Relaxed structures from a DFT study of H on N's site at the threading mixed (a+c) dislocation in GaN (P63mc)

They can include metastable forms and reference structures, such as a clean host or a free molecule. Learned potentials proposed many of the starting structures, and made any amorphous part.

The defect in the dipole's cell (Ga336HN335, charge -1, net moment 1 μB), relaxed in r2SCAN:
672
Lattice="19.2073 -19.3712 2.4399 18.9034 19.3712 -3.2153 0 0 10.3674" pbc="T T T"
N 21.725 9.212 -1.769
N 16.986 11.984 -1.833
N 23.352 11.993 -1.786
N 20.192 11.98 -1.739
N 15.531 14.827 -1.734
N 18.759 14.763 -1.625
N 21.941 14.76 -1.621
Ga 28.05 7.446 -1.514
Ga 13.699 10.152 -1.517
Ga 15.306 7.285 -1.369
Ga 26.46 10.161 -1.372
N 20.64 17.534 -1.413
N 17.466 17.563 -1.411
Ga 16.912 10.108 -1.251
Ga 15.374 12.931 -1.264
Ga 24.922 7.421 -1.206
Ga 23.312 10.156 -1.175
Ga 24.951 12.915 -1.18
Ga 26.628 4.711 -1.143
Ga 18.557 7.344 -1.13
Ga 21.767 7.385 -1.083
Ga 20.13 10.128 -1.135
Ga 18.597 12.892 -1.1
Ga 21.792 12.904 -1.075
Ga 17.179 15.687 -0.957
Ga 20.343 4.61 -0.913
Ga 23.517 4.645 -0.949
Ga 20.38 15.669 -0.916
Ga 28.596 2.074 -0.83
Ga 25.457 1.91 -0.725
Ga 19.09 18.447 -0.693
Ga 35.337 0.969 -0.619
Ga 32.191 1.236 -0.631
Ga 19.139 1.822 -0.625
Ga 22.299 1.866 -0.648
Ga 24.211 -0.885 -0.357
Ga 27.37 -0.826 -0.429
N 32.57 4.781 -0.376
N 7.074 4.648 -0.282
Ga 12.851 0.547 -0.132
Ga 34.165 3.772 -0.119
N 10.342 4.585 -0.119
N 8.86 7.407 -0.063
Ga 9.882 0.846 0.026
Ga 6.735 0.916 0.04
Ga 3.572 0.921 0.058
N 10.527 10.217 0.111
Ga 29.554 -3.58 0.179
N 12.118 7.335 0.227
N 31.474 -4.425 0.317
Ga 16.79 -3.798 0.312
Ga 5.444 3.7 0.264
Ga 8.651 3.671 0.328
N 29.559 4.794 0.256
N 13.702 4.421 0.394
N 27.988 7.469 0.426
Ga 11.92 3.587 0.546
Ga 7.212 6.477 0.452
N 13.733 10.177 0.455
Ga 10.429 6.421 0.64
N 15.338 7.282 0.603
N 26.415 10.183 0.572
N 12.209 -4.77 0.727
Ga 31.194 4.073 0.714
N 24.9 7.418 0.74
N 16.931 10.119 0.714
N 15.391 12.957 0.702
Ga 15.4 -6.587 0.832
Ga 31.333 -6.314 0.824
N 26.601 4.688 0.798
N 18.575 7.328 0.833
N 20.128 10.133 0.822
N 23.289 10.166 0.775
N 24.905 12.946 0.769
N 10.65 -7.437 0.883
N 17.143 4.502 0.938
Ga 29.612 6.6 0.877
N 21.769 7.374 0.87
Ga 12.085 9.211 0.885
N 18.588 12.914 0.86
N 21.763 12.928 0.878
N 33.492 -1.698 1.036
N 20.371 4.58 1.046
N 23.528 4.623 1.001
Ga 13.674 6.293 1.021
N 17.147 15.72 1.003
N 20.339 15.703 1.04
N 28.644 2.003 1.119
Ga 28.026 9.272 1.057
Ga 13.707 12.049 1.128
N 7.561 -7.389 1.237
Ga 13.85 -4.048 1.184
N 25.486 1.878 1.231
Ga 15.287 9.17 1.211
Ga 12.283 -6.581 1.334
N 9.232 -4.666 1.267
Ga 33.12 -3.594 1.307
N 30.287 -0.569 1.344
N 35.351 1.015 1.341
N 32.225 1.316 1.308
N 19.168 1.777 1.334
N 22.329 1.834 1.308
Ga 26.51 6.53 1.304
Ga 24.888 9.248 1.341
N 19.046 18.489 1.261
N 16.015 1.63 1.359
Ga 28.202 3.832 1.387
Ga 16.958 6.396 1.415
Ga 18.522 9.194 1.419
Ga 16.95 11.974 1.385
Ga 23.352 11.99 1.448
Ga 10.7 -9.24 1.497
N 6.17 -4.609 1.501
N 27.358 -0.851 1.524
Ga 23.378 6.479 1.514
Ga 21.727 9.223 1.461
Ga 20.172 11.973 1.487
Ga 15.464 14.788 1.453
N 11.199 -1.984 1.56
N 21.073 -0.966 1.646
N 24.229 -0.921 1.596
Ga 15.615 3.506 1.601
Ga 20.197 6.448 1.552
Ga 18.72 14.74 1.592
Ga 21.917 14.745 1.608
N 8.059 -1.85 1.684
N 14.756 -1.372 1.7
N 17.899 -1.062 1.718
Ga 18.816 3.651 1.746
Ga 25.14 3.735 1.66
Ga 9.173 -6.504 1.78
Ga 10.837 -3.822 1.849
N 4.902 -1.832 1.767
Ga 35.141 -0.873 1.767
N 12.832 0.572 1.799
Ga 22.001 3.698 1.758
N 34.142 3.854 1.815
Ga 17.432 17.529 1.81
Ga 20.608 17.512 1.813
N 23.018 -3.71 1.919
N 26.219 -3.673 1.93
Ga 32.099 -0.619 1.857
Ga 27.141 1.03 1.928
N 19.867 -3.752 2.008
N 3.595 0.943 2.013
N 6.756 0.941 1.995
N 9.893 0.883 1.977
Ga 23.961 0.953 2.016
Ga 30.337 1.415 1.972
N 23.068 -14.721 2.124
N 24.815 -6.458 2.149
Ga 7.775 -3.708 2.136
N 29.46 -3.547 2.114
Ga 17.668 0.826 2.105
Ga 20.801 0.911 2.066
Ga 33.835 1.999 2.124
N 19.9 -14.722 2.194
N 24.828 -11.961 2.249
N 21.622 -6.489 2.176
N 16.768 -3.884 2.25
N 5.467 3.723 2.222
N 21.631 -11.979 2.268
N 23.27 -9.223 2.253
N 26.489 -9.187 2.312
N 28.059 -6.391 2.303
Ga 4.644 -3.691 2.263
Ga 25.867 -1.787 2.315
Ga 29.015 -1.669 2.272
Ga 14.654 0.579 2.251
N 8.677 3.704 2.29
N 16.781 -14.664 2.385
N 18.475 -11.972 2.431
N 20.094 -9.249 2.354
N 18.474 -6.54 2.366
Ga 19.547 -1.885 2.429
Ga 22.704 -1.837 2.356
Ga 12.872 -1.388 2.4
Ga 9.705 -1 2.382
N 7.233 6.496 2.412
Ga 19.612 -18.453 2.537
Ga 16.386 -2.037 2.529
Ga 3.354 -0.923 2.499
Ga 6.525 -0.928 2.454
N 11.943 3.599 2.5
N 31.076 3.766 2.528
N 16.941 -9.259 2.617
Ga 24.652 -4.58 2.629
N 10.463 6.441 2.607
Ga 21.477 -15.683 2.728
Ga 21.482 -4.623 2.673
Ga 27.907 -4.483 2.746
Ga 11.56 1.708 2.705
Ga 2.045 1.846 2.741
Ga 8.385 1.823 2.722
Ga 5.213 1.854 2.714
Ga 18.337 -15.68 2.842
N 15.339 -11.938 2.752
Ga 23.238 -7.368 2.83
N 15.343 -6.564 2.77
N 31.353 -6.304 2.79
N 29.551 6.539 2.815
Ga 20.065 -12.921 2.941
Ga 23.226 -12.903 2.851
Ga 21.7 -10.152 2.933
Ga 24.88 -10.117 2.905
Ga 20.089 -7.411 2.943
Ga 26.446 -7.314 2.883
Ga 18.384 -4.685 2.851
Ga 7.098 4.621 2.94
Ga 32.679 4.685 2.87
N 12.117 9.213 2.858
Ga 28.088 -10.103 3.038
N 13.791 -9.242 3.01
N 13.73 -3.784 3.005
N 13.737 6.312 2.998
N 27.978 9.243 2.998
Ga 18.555 -10.166 3.116
Ga 10.356 4.54 3.095
N 13.714 12.093 3.095
Ga 16.94 -12.892 3.177
N 12.209 -11.897 3.198
Ga 16.971 -7.442 3.232
Ga 29.681 -7.27 3.165
N 26.455 6.488 3.248
Ga 8.853 7.391 3.154
N 15.315 9.181 3.181
N 12.219 -6.528 3.274
Ga 15.318 -4.725 3.327
N 33.105 -3.566 3.285
N 28.104 3.744 3.324
N 24.861 9.232 3.287
Ga 10.489 10.212 3.326
Ga 15.418 -10.146 3.446
N 10.643 -9.208 3.438
N 16.985 6.381 3.381
Ga 12.083 7.309 3.437
N 18.537 9.194 3.38
N 21.722 9.214 3.414
N 16.97 11.995 3.351
N 20.186 11.982 3.444
N 23.35 11.993 3.398
N 15.507 14.839 3.428
Ga 31.341 -4.437 3.478
N 15.55 3.518 3.54
Ga 29.707 4.742 3.502
N 20.188 6.426 3.508
N 23.345 6.449 3.464
Ga 13.835 -12.806 3.594
N 25.072 3.687 3.606
Ga 13.764 4.428 3.638
N 18.754 14.765 3.553
N 21.939 14.761 3.562
Ga 13.843 -7.447 3.67
N 9.112 -6.463 3.723
N 35.101 -0.832 3.72
N 18.775 3.62 3.704
N 21.951 3.657 3.712
Ga 28.049 7.447 3.669
Ga 13.683 10.175 3.659
N 10.739 -3.739 3.784
N 32.073 -0.598 3.796
Ga 15.301 7.293 3.813
Ga 26.46 10.162 3.811
N 20.639 17.535 3.77
N 17.462 17.57 3.771
Ga 12.271 -10.11 3.868
N 27.064 0.991 3.888
N 30.276 1.328 3.914
Ga 16.905 10.115 3.932
Ga 15.353 12.943 3.919
Ga 12.355 -4.727 3.973
N 20.745 0.861 4.019
N 23.894 0.902 3.971
Ga 26.625 4.715 4.04
Ga 24.921 7.423 3.977
Ga 20.127 10.129 4.048
Ga 23.31 10.157 4.009
Ga 24.95 12.915 4.004
Ga 10.715 -7.417 4.128
N 7.707 -3.659 4.082
N 17.618 0.786 4.054
N 33.83 2.077 4.074
Ga 18.554 7.347 4.053
Ga 21.765 7.386 4.1
Ga 18.591 12.894 4.084
Ga 21.789 12.905 4.108
N 4.59 -3.652 4.215
Ga 33.45 -1.76 4.239
N 28.909 -1.709 4.215
N 14.618 0.55 4.183
Ga 17.091 4.554 4.151
Ga 23.513 4.649 4.234
Ga 17.192 15.696 4.225
N 22.641 -1.891 4.309
N 25.794 -1.839 4.269
N 12.82 -1.32 4.335
N 9.644 -0.95 4.342
Ga 28.586 2.081 4.345
Ga 20.34 4.612 4.27
Ga 20.381 15.67 4.266
N 19.492 -1.942 4.383
N 6.465 -0.882 4.41
N 19.631 -18.424 4.493
Ga 7.585 -7.387 4.478
Ga 9.261 -4.69 4.511
N 16.382 -2.116 4.48
N 3.301 -0.882 4.454
Ga 32.185 1.241 4.541
Ga 22.292 1.869 4.535
Ga 25.446 1.922 4.455
Ga 19.093 18.45 4.491
N 21.423 -4.667 4.624
N 24.6 -4.619 4.587
Ga 30.297 -0.537 4.645
Ga 35.327 0.961 4.561
Ga 15.985 1.721 4.58
Ga 19.135 1.824 4.558
N 21.494 -15.661 4.681
Ga 6.162 -4.623 4.736
N 27.842 -4.535 4.708
N 11.495 1.786 4.664
N 1.996 1.888 4.694
N 5.167 1.894 4.669
N 8.341 1.871 4.679
N 18.343 -15.65 4.791
N 23.235 -12.887 4.806
N 23.214 -7.386 4.785
N 26.444 -7.331 4.849
N 18.304 -4.745 4.795
Ga 11.149 -2.068 4.793
Ga 24.191 -0.881 4.82
Ga 27.308 -0.776 4.774
N 32.572 4.782 4.808
N 20.058 -12.905 4.891
N 21.684 -10.151 4.884
N 24.884 -10.114 4.864
N 20.042 -7.433 4.891
Ga 8.029 -1.881 4.91
Ga 14.728 -1.283 4.938
Ga 17.874 -0.994 4.94
Ga 21.041 -0.923 4.873
N 7.074 4.652 4.902
N 28.11 -10.102 5.004
Ga 4.873 -1.853 4.995
N 16.913 -12.869 5.119
N 18.52 -10.167 5.061
N 29.707 -7.279 5.137
Ga 22.983 -3.673 5.145
Ga 26.156 -3.618 5.144
Ga 12.85 0.548 5.052
Ga 34.166 3.772 5.065
N 10.34 4.587 5.065
N 8.862 7.417 5.122
N 16.901 -7.474 5.175
Ga 19.848 -3.709 5.241
Ga 9.881 0.846 5.21
Ga 3.569 0.92 5.242
Ga 6.733 0.916 5.224
Ga 18.088 -17.514 5.251
N 15.199 -4.816 5.265
N 10.533 10.24 5.3
Ga 19.952 -14.759 5.428
Ga 23.106 -14.748 5.354
N 15.363 -10.162 5.387
Ga 21.619 -6.461 5.408
Ga 24.795 -6.424 5.374
N 31.104 -4.342 5.409
Ga 29.287 -3.418 5.438
Ga 5.444 3.701 5.448
N 29.561 4.795 5.44
N 12.117 7.338 5.411
N 13.771 -12.843 5.534
Ga 21.662 -11.99 5.501
Ga 24.842 -11.969 5.475
Ga 23.277 -9.212 5.482
Ga 26.479 -9.177 5.534
Ga 28.021 -6.351 5.509
Ga 16.787 -3.798 5.496
Ga 8.65 3.672 5.511
Ga 16.856 -14.717 5.625
Ga 20.121 -9.24 5.591
N 13.768 -7.482 5.61
Ga 18.494 -6.511 5.607
N 13.698 4.422 5.575
Ga 7.215 6.481 5.636
N 27.988 7.469 5.609
N 13.749 10.161 5.631
Ga 18.528 -11.992 5.67
Ga 11.918 3.588 5.729
N 12.209 -10.138 5.807
Ga 10.429 6.424 5.823
N 15.341 7.276 5.785
N 26.416 10.183 5.756
Ga 16.988 -9.269 5.859
N 12.208 -4.77 5.91
Ga 31.194 4.072 5.895
N 24.901 7.417 5.923
N 16.937 10.113 5.897
N 15.418 12.956 5.887
Ga 15.407 -11.974 5.993
Ga 15.399 -6.587 6.015
Ga 31.258 -6.252 5.978
N 26.601 4.689 5.982
N 18.576 7.326 6.016
N 20.131 10.131 6.005
N 23.291 10.165 5.959
N 18.601 12.912 6.043
N 24.907 12.946 5.952
N 10.65 -7.437 6.067
N 17.143 4.5 6.121
Ga 29.613 6.601 6.061
N 21.769 7.374 6.054
Ga 12.091 9.214 6.067
N 21.769 12.927 6.062
N 33.492 -1.654 6.206
N 20.37 4.58 6.229
N 23.526 4.625 6.185
Ga 13.674 6.292 6.205
Ga 28.027 9.272 6.241
N 17.205 15.725 6.184
N 20.359 15.705 6.222
Ga 13.849 -9.271 6.254
N 28.642 2.001 6.298
Ga 13.742 12.019 6.305
Ga 12.278 -11.935 6.44
N 7.56 -7.388 6.42
Ga 13.848 -4.047 6.368
N 25.48 1.886 6.414
Ga 15.295 9.159 6.394
N 19.061 18.493 6.444
Ga 12.283 -6.581 6.518
N 9.231 -4.666 6.451
N 35.349 1.028 6.521
N 32.211 1.314 6.485
N 16.014 1.628 6.543
N 19.166 1.777 6.517
N 22.324 1.836 6.492
Ga 26.511 6.53 6.488
Ga 24.89 9.247 6.524
Ga 33.222 -3.509 6.563
N 30.278 -0.589 6.575
Ga 28.203 3.832 6.568
Ga 16.96 6.392 6.599
Ga 18.526 9.19 6.603
Ga 21.73 9.221 6.645
Ga 16.968 11.964 6.568
Ga 23.356 11.989 6.632
Ga 10.7 -9.24 6.681
N 6.169 -4.608 6.684
N 11.198 -1.984 6.743
N 27.301 -0.812 6.718
Ga 20.198 6.447 6.735
Ga 23.378 6.479 6.698
Ga 20.18 11.97 6.671
Ga 15.565 14.774 6.67
N 21.064 -0.965 6.83
N 24.204 -0.914 6.775
Ga 15.618 3.504 6.787
Ga 25.138 3.739 6.845
Ga 18.754 14.737 6.782
Ga 21.929 14.744 6.793
N 8.058 -1.85 6.867
N 14.754 -1.374 6.883
N 17.895 -1.063 6.902
Ga 18.816 3.65 6.93
Ga 22 3.699 6.942
Ga 9.172 -6.504 6.963
Ga 10.836 -3.822 7.032
N 4.901 -1.832 6.95
Ga 35.152 -0.851 6.954
N 12.831 0.572 6.983
N 34.139 3.853 7
Ga 17.455 17.532 6.998
Ga 20.619 17.512 6.998
N 23.003 -3.707 7.102
N 26.16 -3.65 7.11
Ga 32.095 -0.612 7.059
Ga 27.135 1.052 7.13
N 18.04 -17.465 7.205
N 19.862 -3.752 7.192
N 3.594 0.944 7.197
N 6.755 0.942 7.178
N 9.892 0.883 7.161
Ga 23.956 0.959 7.199
Ga 30.333 1.431 7.168
N 23.068 -14.719 7.309
N 24.818 -6.449 7.334
Ga 7.774 -3.708 7.319
Ga 28.937 -1.76 7.345
Ga 17.667 0.826 7.289
Ga 20.798 0.912 7.25
Ga 33.826 1.999 7.308
N 19.898 -14.723 7.378
N 24.832 -11.953 7.434
N 23.273 -9.221 7.436
N 21.623 -6.488 7.361
N 16.766 -3.885 7.434
Ga 4.643 -3.691 7.446
Ga 14.654 0.578 7.434
N 5.467 3.724 7.405
N 21.632 -11.979 7.452
N 20.095 -9.249 7.538
N 26.502 -9.163 7.498
N 28.094 -6.314 7.479
Ga 22.691 -1.835 7.542
Ga 25.833 -1.763 7.504
N 8.677 3.704 7.473
N 16.78 -14.664 7.569
N 18.476 -11.973 7.615
N 18.474 -6.541 7.55
Ga 19.542 -1.885 7.613
Ga 12.871 -1.388 7.584
Ga 9.705 -1 7.566
Ga 6.524 -0.928 7.637
N 7.235 6.498 7.596
Ga 19.606 -18.455 7.72
Ga 16.384 -2.038 7.714
Ga 3.354 -0.923 7.683
N 11.943 3.598 7.684
N 31.074 3.761 7.709
N 16.941 -9.26 7.801
Ga 24.625 -4.578 7.825
N 10.464 6.441 7.79
Ga 21.477 -15.683 7.911
N 15.34 -11.938 7.936
Ga 21.474 -4.623 7.858
Ga 27.838 -4.413 7.891
Ga 11.559 1.707 7.889
Ga 2.045 1.847 7.924
Ga 8.385 1.823 7.905
Ga 5.213 1.854 7.898
Ga 18.335 -15.683 8.024
Ga 23.229 -12.9 8.035
Ga 23.241 -7.368 8.014
N 15.343 -6.565 7.954
N 31.433 -6.324 7.96
Ga 18.381 -4.686 8.035
N 29.551 6.537 7.999
N 12.126 9.208 8.04
Ga 20.065 -12.921 8.125
Ga 21.702 -10.152 8.117
Ga 24.887 -10.106 8.088
Ga 20.09 -7.412 8.127
Ga 26.464 -7.286 8.064
Ga 7.098 4.622 8.124
Ga 32.675 4.684 8.054
Ga 28.097 -10.09 8.223
N 13.792 -9.242 8.194
N 13.73 -3.785 8.19
H 30.371 -3.709 8.211
N 13.739 6.308 8.182
N 27.978 9.242 8.182
Ga 18.555 -10.167 8.299
Ga 10.356 4.539 8.278
Ga 8.855 7.393 8.337
N 13.757 12.045 8.283
Ga 16.94 -12.893 8.361
N 12.209 -11.897 8.381
Ga 16.971 -7.443 8.416
Ga 29.732 -7.235 8.351
N 26.457 6.485 8.432
N 15.326 9.166 8.366
N 12.219 -6.529 8.457
Ga 15.317 -4.726 8.511
N 33.284 -3.535 8.494
N 28.106 3.736 8.507
N 24.863 9.23 8.471
Ga 10.502 10.21 8.507
Ga 15.418 -10.146 8.63
N 10.643 -9.208 8.622
N 16.99 6.375 8.565
N 23.347 6.447 8.648
Ga 12.085 7.305 8.62
N 18.543 9.189 8.564
N 15.552 3.515 8.725
Ga 29.706 4.74 8.686
N 20.191 6.424 8.692
Ga 13.836 -12.806 8.778
Ga 31.612 -4.503 8.76
N 25.076 3.68 8.792
Ga 13.767 4.426 8.823
Ga 13.844 -7.447 8.853
N 9.113 -6.463 8.907
N 35.133 -0.817 8.905
N 18.778 3.618 8.888
N 21.955 3.654 8.896
N 10.741 -3.739 8.967
N 32.108 -0.602 8.989
Ga 12.271 -10.11 9.051
N 27.084 0.975 9.087
N 30.284 1.317 9.1
Ga 12.355 -4.727 9.156
N 17.621 0.785 9.238
N 20.751 0.859 9.204
N 23.903 0.898 9.155
Ga 10.716 -7.417 9.311
N 7.71 -3.659 9.265
N 28.971 -1.809 9.328
N 33.833 2.077 9.258
Ga 17.094 4.551 9.336
N 4.597 -3.651 9.397
Ga 33.502 -1.744 9.447
N 14.62 0.549 9.367
N 22.656 -1.89 9.497
N 25.818 -1.844 9.459
N 12.821 -1.321 9.519
N 9.646 -0.95 9.525
N 19.498 -1.941 9.568
N 3.308 -0.881 9.637
N 6.468 -0.882 9.593
N 19.629 -18.422 9.676
Ga 7.587 -7.388 9.661
Ga 9.263 -4.691 9.695
N 16.385 -2.116 9.664
N 21.437 -4.664 9.809
N 24.637 -4.613 9.781
Ga 30.309 -0.57 9.772
Ga 15.988 1.719 9.764
N 11.497 1.785 9.847
N 21.494 -15.66 9.865
Ga 6.167 -4.624 9.92
N 27.945 -4.517 9.862
N 1.999 1.889 9.878
N 5.169 1.894 9.853
N 8.343 1.87 9.862
N 18.343 -15.646 9.974
N 23.237 -12.886 9.989
N 24.889 -10.109 10.046
N 23.223 -7.382 9.968
N 26.464 -7.321 10.026
N 18.309 -4.744 9.98
Ga 11.15 -2.068 9.977
N 20.059 -12.903 10.074
N 21.687 -10.149 10.068
N 20.046 -7.432 10.074
Ga 8.031 -1.881 10.094
Ga 14.731 -1.283 10.122
Ga 17.878 -0.995 10.124
Ga 21.05 -0.925 10.058
N 18.521 -10.166 10.244
N 28.118 -10.096 10.188
Ga 4.877 -1.853 10.179
N 16.912 -12.869 10.303
N 29.747 -7.262 10.324
Ga 23.002 -3.673 10.332
Ga 26.214 -3.62 10.342
Ga 18.089 -17.509 10.435
N 16.903 -7.474 10.358
N 15.202 -4.816 10.449
Ga 19.856 -3.71 10.426
Ga 23.106 -14.747 10.537
Ga 19.952 -14.758 10.612
N 15.363 -10.163 10.571
Ga 21.624 -6.46 10.592
Ga 24.806 -6.424 10.56
N 13.77 -12.844 10.718
Ga 21.663 -11.989 10.685
Ga 24.843 -11.967 10.658
Ga 23.28 -9.21 10.666
Ga 26.484 -9.175 10.718
Ga 28.044 -6.361 10.703
Ga 16.854 -14.717 10.809
Ga 20.122 -9.239 10.775
N 13.769 -7.482 10.793
Ga 18.497 -6.51 10.791
Ga 18.528 -11.991 10.854
N 12.209 -10.139 10.991
Ga 16.989 -9.269 11.042
Ga 15.406 -11.975 11.177
Ga 13.849 -9.271 11.438
Ga 12.278 -11.936 11.625
N 18.047 -17.46 12.389
